Relaxed crystal structures

Sc2CS (R-3m), relaxed in HSE06:
{"group": "R-3m", "cell": {"a": 3.443, "c": 17.723}, "sites": [["Sc", "6c", 0, 0, 0.2647], ["C", "3a", 0, 0, 0], ["S", "3b", 0, 0, 0.5]]}

Al4C2SeS (I-4), relaxed in HSE06:
{"group": "I-4", "cell": {"a": 5.096, "c": 9.723}, "sites": [["Al", "8g", 0.1683, 0.2447, 0.1274], ["C", "2a", 0, 0, 0], ["C", "2c", 0, 0.5, 0.25], ["Se", "2b", 0, 0, 0.5], ["S", "2d", 0, 0.5, 0.75]]}

Al4C2SeS (P3m1), relaxed in HSE06:
{"group": "P3m1", "cell": {"a": 3.53, "c": 12.75}, "sites": [["C", "1b", "1/3", "2/3", 0.101], ["C", "1c", "2/3", "1/3", 0.911], ["Al", "1c", "2/3", "1/3", 0.0754], ["Al", "1b", "1/3", "2/3", 0.9363], ["Al", "1b", "1/3", "2/3", 0.2514], ["Al", "1c", "2/3", "1/3", 0.7604], ["S", "1c", "2/3", "1/3", 0.3348], ["Se", "1b", "1/3", "2/3", 0.6629]]}
